Relaxed structures from a DFT study of gaseous Nb(O)Me; name: methyloxoniobium

They can include metastable forms and fragments. An ion may have rearranged or come apart. Learned potentials proposed many of the starting structures.

The neutral form of Nb(O)Me (1 C, 3 H, 1 Nb and 1 O atoms, triplet), relaxed in ωB97X-D3(BJ):
6
pbc="F F F"
Nb -0.128 1.51 0.394
O -1.05 2.085 -0.888
C 0.24 -0.61 0.149
H 1.32 -0.811 0.112
H -0.209 -1.002 -0.765
H -0.172 -1.173 0.999

The cation of Nb(O)Me (1 C, 3 H, 1 Nb and 1 O atoms, charge +1, doublet), relaxed in ωB97X-D3(BJ):
6
pbc="F F F"
Nb -0.094 1.479 0.404
O -1.012 1.992 -0.859
C 0.223 -0.585 0.134
H 1.307 -0.777 0.1
H -0.229 -0.982 -0.776
H -0.194 -1.126 0.998

The anion of Nb(O)Me (1 C, 3 H, 1 Nb and 1 O atoms, charge -1, quartet), relaxed in ωB97X-D3(BJ):
6
pbc="F F F"
Nb -0.367 1.535 0.066
O -1.292 2.104 -1.276
C 0.317 -0.621 0.264
H 1.414 -0.681 0.358
H 0.027 -1.253 -0.586
H -0.099 -1.085 1.174
